Relaxed structures from a DFT study of AlBrI adsorbed on Al/Sc-terminated Al3Sc(111)

They can include metastable forms and reference structures, such as a clean host or a free molecule. Learned potentials proposed many of the starting structures, and made any amorphous part.

A slab (Al49BrISc16), relaxed in rev-vdW-DF2 with the first 32 atoms held:
67
Lattice="11.5808 0 0 -5.7904 10.0292 0 0 0 25" pbc="T T F"
Sc 0 0 6
Al 2.895 0 6
Sc 5.79 0 6
Al 8.686 0 6
Al -1.448 2.507 6
Al 1.448 2.507 6
Al 4.343 2.507 6
Al 7.238 2.507 6
Sc -2.895 5.015 6
Al 0 5.015 6
Sc 2.895 5.015 6
Al 5.79 5.015 6
Al -4.343 7.522 6
Al -1.448 7.522 6
Al 1.448 7.522 6
Al 4.343 7.522 6
Al 1.448 0.836 8.364
Al 4.343 0.836 8.364
Al 7.238 0.836 8.364
Al 10.133 0.836 8.364
Sc 0 3.343 8.364
Al 2.895 3.343 8.364
Sc 5.79 3.343 8.364
Al 8.686 3.343 8.364
Al -1.448 5.85 8.364
Al 1.448 5.85 8.364
Al 4.343 5.85 8.364
Al 7.238 5.85 8.364
Sc -2.895 8.358 8.364
Al 0 8.358 8.364
Sc 2.895 8.358 8.364
Al 5.79 8.358 8.364
Al -0.023 1.692 10.749
Sc 2.893 1.67 10.734
Al 5.815 1.663 10.735
Sc 8.687 1.673 10.697
Al 4.338 4.213 10.75
Sc -0.006 6.686 10.701
Sc 5.787 6.708 10.707
Al -4.344 9.184 10.746
Al -1.424 4.165 10.771
Al 1.425 4.177 10.809
Al 7.192 4.166 10.783
Al -2.899 6.735 10.772
Al 2.885 6.7 10.816
Al -1.456 9.181 10.776
Al 1.449 9.188 10.81
Al 4.294 9.176 10.775
Al 4.518 2.646 12.948
Sc -2.891 5.033 13.052
Al -2.984 9.969 13.107
Sc 5.753 10.021 13.065
Sc 5.726 0.053 13.212
Al 1.283 2.502 13.206
Al 7.273 2.543 13.228
Al 10.102 2.527 13.228
Al -0.041 5.021 13.207
Al 5.841 5.06 13.23
Al -1.469 7.527 13.24
Al 4.309 7.548 13.244
Al 1.433 7.569 13.249
Sc 2.906 4.995 13.253
Al -4.336 7.547 13.27
Al 2.855 10.022 13.25
Al 3.031 2.671 15.107
I 4.545 0.751 16.128
Br 3.018 4.77 16.236

A slab (Al49BrISc16), relaxed in rev-vdW-DF2 with the first 32 atoms held:
67
Lattice="11.5808 0 0 -5.7904 10.0292 0 0 0 25" pbc="T T F"
Sc 0 0 6
Al 2.895 0 6
Sc 5.79 0 6
Al 8.686 0 6
Al -1.448 2.507 6
Al 1.448 2.507 6
Al 4.343 2.507 6
Al 7.238 2.507 6
Sc -2.895 5.015 6
Al 0 5.015 6
Sc 2.895 5.015 6
Al 5.79 5.015 6
Al -4.343 7.522 6
Al -1.448 7.522 6
Al 1.448 7.522 6
Al 4.343 7.522 6
Al 1.448 0.836 8.364
Al 4.343 0.836 8.364
Al 7.238 0.836 8.364
Al 10.133 0.836 8.364
Sc 0 3.343 8.364
Al 2.895 3.343 8.364
Sc 5.79 3.343 8.364
Al 8.686 3.343 8.364
Al -1.448 5.85 8.364
Al 1.448 5.85 8.364
Al 4.343 5.85 8.364
Al 7.238 5.85 8.364
Sc -2.895 8.358 8.364
Al 0 8.358 8.364
Sc 2.895 8.358 8.364
Al 5.79 8.358 8.364
Al -0.019 1.695 10.748
Sc 2.894 1.678 10.721
Al 5.804 1.692 10.747
Sc 8.681 1.671 10.707
Sc -0.004 6.697 10.71
Sc 5.791 6.7 10.709
Al -1.427 4.169 10.765
Al 1.431 4.18 10.797
Al 4.352 4.183 10.794
Al 7.203 4.167 10.775
Al -2.897 6.733 10.77
Al 2.893 6.69 10.799
Al -4.321 9.189 10.767
Al -1.476 9.185 10.769
Al 1.471 9.183 10.767
Al 4.31 9.18 10.774
Sc -0.004 0.009 13.07
Sc 5.791 0.011 13.075
Al 1.319 2.522 13.142
Al 4.467 2.53 13.136
Sc -2.898 5.03 13.058
Al 2.889 0.001 13.212
Al 7.256 2.521 13.243
Al 10.119 2.528 13.229
Al -0.058 5.016 13.184
Sc 2.894 5 13.248
Al 5.832 5.02 13.195
Al 1.464 7.578 13.19
Al 4.333 7.566 13.207
Al -1.466 7.547 13.269
Al -4.323 7.559 13.263
Al 2.889 10.015 13.255
Al 2.901 2.785 15.257
I 2.87 5.257 16.255
Br 2.904 1.267 16.971

A slab (Al49BrISc16), relaxed in rev-vdW-DF2 with the first 32 atoms held:
67
Lattice="11.5808 0 0 -5.7904 10.0292 0 0 0 25" pbc="T T F"
Sc 0 0 6
Al 2.895 0 6
Sc 5.79 0 6
Al 8.686 0 6
Al -1.448 2.507 6
Al 1.448 2.507 6
Al 4.343 2.507 6
Al 7.238 2.507 6
Sc -2.895 5.015 6
Al 0 5.015 6
Sc 2.895 5.015 6
Al 5.79 5.015 6
Al -4.343 7.522 6
Al -1.448 7.522 6
Al 1.448 7.522 6
Al 4.343 7.522 6
Al 1.448 0.836 8.364
Al 4.343 0.836 8.364
Al 7.238 0.836 8.364
Al 10.133 0.836 8.364
Sc 0 3.343 8.364
Al 2.895 3.343 8.364
Sc 5.79 3.343 8.364
Al 8.686 3.343 8.364
Al -1.448 5.85 8.364
Al 1.448 5.85 8.364
Al 4.343 5.85 8.364
Al 7.238 5.85 8.364
Sc -2.895 8.358 8.364
Al 0 8.358 8.364
Sc 2.895 8.358 8.364
Al 5.79 8.358 8.364
Sc 2.886 1.674 10.712
Sc 8.689 1.671 10.714
Sc -0.004 6.691 10.717
Sc 5.785 6.693 10.721
Al -0.002 1.709 10.769
Al 5.788 1.711 10.814
Al -1.424 4.169 10.76
Al 1.415 4.167 10.765
Al 4.358 4.183 10.754
Al 7.213 4.181 10.755
Al -2.897 6.73 10.769
Al 2.889 6.733 10.773
Al -4.322 9.181 10.762
Al -1.457 9.192 10.779
Al 1.444 9.194 10.776
Al 4.311 9.178 10.768
Sc -2.893 5.02 13.061
Sc 2.891 5.019 13.067
Sc 5.787 10.025 13.058
Sc 5.788 0.018 13.211
Al -1.402 2.539 13.226
Al 1.405 2.527 13.239
Al 4.217 2.511 13.166
Al 7.372 2.507 13.184
Al 5.784 4.965 13.207
Al -1.495 7.512 13.2
Al 1.493 7.519 13.193
Al -2.94 9.975 13.175
Al 2.93 9.969 13.177
Al -0.007 5.003 13.259
Al -4.332 7.531 13.256
Al 4.333 7.524 13.271
Al 5.777 2.139 15.252
I 0.001 9.683 16.221
Br 5.775 3.62 16.994

A slab (Al49BrISc16), relaxed in rev-vdW-DF2 with the first 32 atoms held:
67
Lattice="11.5808 0 0 -5.7904 10.0292 0 0 0 25" pbc="T T F"
Sc 0 0 6
Al 2.895 0 6
Sc 5.79 0 6
Al 8.686 0 6
Al -1.448 2.507 6
Al 1.448 2.507 6
Al 4.343 2.507 6
Al 7.238 2.507 6
Sc -2.895 5.015 6
Al 0 5.015 6
Sc 2.895 5.015 6
Al 5.79 5.015 6
Al -4.343 7.522 6
Al -1.448 7.522 6
Al 1.448 7.522 6
Al 4.343 7.522 6
Al 1.448 0.836 8.364
Al 4.343 0.836 8.364
Al 7.238 0.836 8.364
Al 10.133 0.836 8.364
Sc 0 3.343 8.364
Al 2.895 3.343 8.364
Sc 5.79 3.343 8.364
Al 8.686 3.343 8.364
Al -1.448 5.85 8.364
Al 1.448 5.85 8.364
Al 4.343 5.85 8.364
Al 7.238 5.85 8.364
Sc -2.895 8.358 8.364
Al 0 8.358 8.364
Sc 2.895 8.358 8.364
Al 5.79 8.358 8.364
Sc 2.898 1.667 10.708
Sc 8.678 1.676 10.707
Al -1.444 4.16 10.747
Sc -0.002 6.687 10.723
Sc 5.796 6.686 10.708
Al 1.466 9.2 10.747
Al -0.002 1.707 10.768
Al 5.785 1.711 10.776
Al 1.434 4.168 10.802
Al 4.339 4.181 10.8
Al 7.201 4.164 10.776
Al -2.896 6.716 10.768
Al 2.898 6.704 10.802
Al -4.311 9.175 10.762
Al -1.474 9.179 10.768
Al 4.311 9.177 10.768
Sc -5.781 10.024 13.05
Sc 5.794 0 13.072
Al -0.053 4.904 13.142
Sc -2.893 5.011 13.072
Al 1.517 7.623 13.142
Al 8.697 0 13.232
Al -1.442 2.497 13.232
Al 1.425 2.456 13.204
Al 4.388 2.506 13.205
Al 5.814 4.976 13.206
Al -1.454 7.525 13.218
Al 4.376 7.567 13.204
Al 7.23 2.512 13.27
Sc 2.882 5.022 13.26
Al -4.313 7.538 13.252
Al -2.895 9.996 13.252
Al 0.996 6.111 15.255
Br 2.97 4.971 16.078
I -0.442 6.94 17.145

A slab (Al49BrISc16), relaxed in rev-vdW-DF2 with the first 32 atoms held:
67
Lattice="11.5808 0 0 -5.7904 10.0292 0 0 0 25" pbc="T T F"
Sc 0 0 6
Al 2.895 0 6
Sc 5.79 0 6
Al 8.686 0 6
Al -1.448 2.507 6
Al 1.448 2.507 6
Al 4.343 2.507 6
Al 7.238 2.507 6
Sc -2.895 5.015 6
Al 0 5.015 6
Sc 2.895 5.015 6
Al 5.79 5.015 6
Al -4.343 7.522 6
Al -1.448 7.522 6
Al 1.448 7.522 6
Al 4.343 7.522 6
Al 1.448 0.836 8.364
Al 4.343 0.836 8.364
Al 7.238 0.836 8.364
Al 10.133 0.836 8.364
Sc 0 3.343 8.364
Al 2.895 3.343 8.364
Sc 5.79 3.343 8.364
Al 8.686 3.343 8.364
Al -1.448 5.85 8.364
Al 1.448 5.85 8.364
Al 4.343 5.85 8.364
Al 7.238 5.85 8.364
Sc -2.895 8.358 8.364
Al 0 8.358 8.364
Sc 2.895 8.358 8.364
Al 5.79 8.358 8.364
Sc 2.886 1.673 10.711
Sc 8.688 1.671 10.713
Sc -0.004 6.688 10.711
Sc 5.785 6.694 10.718
Al -0.002 1.709 10.769
Al 5.788 1.709 10.815
Al -1.425 4.17 10.759
Al 1.415 4.167 10.765
Al 4.358 4.183 10.755
Al 7.213 4.181 10.755
Al -2.896 6.732 10.772
Al 2.888 6.734 10.777
Al -4.321 9.181 10.763
Al -1.456 9.19 10.785
Al 1.444 9.192 10.782
Al 4.31 9.178 10.769
Sc -2.892 5.021 13.063
Sc 2.89 5.02 13.072
Sc 5.787 10.025 13.06
Sc 5.788 0.021 13.232
Al -1.403 2.538 13.224
Al 1.406 2.526 13.239
Al 4.218 2.517 13.156
Al 7.371 2.512 13.175
Al 5.784 4.972 13.204
Al -1.483 7.513 13.215
Al 1.481 7.521 13.209
Al -2.939 9.975 13.176
Al 2.928 9.969 13.178
Al -0.007 5.002 13.253
Al -4.331 7.532 13.252
Al 4.332 7.525 13.268
Al 5.777 2.191 15.242
Br -0.01 9.938 16.057
I 5.779 3.837 17.14
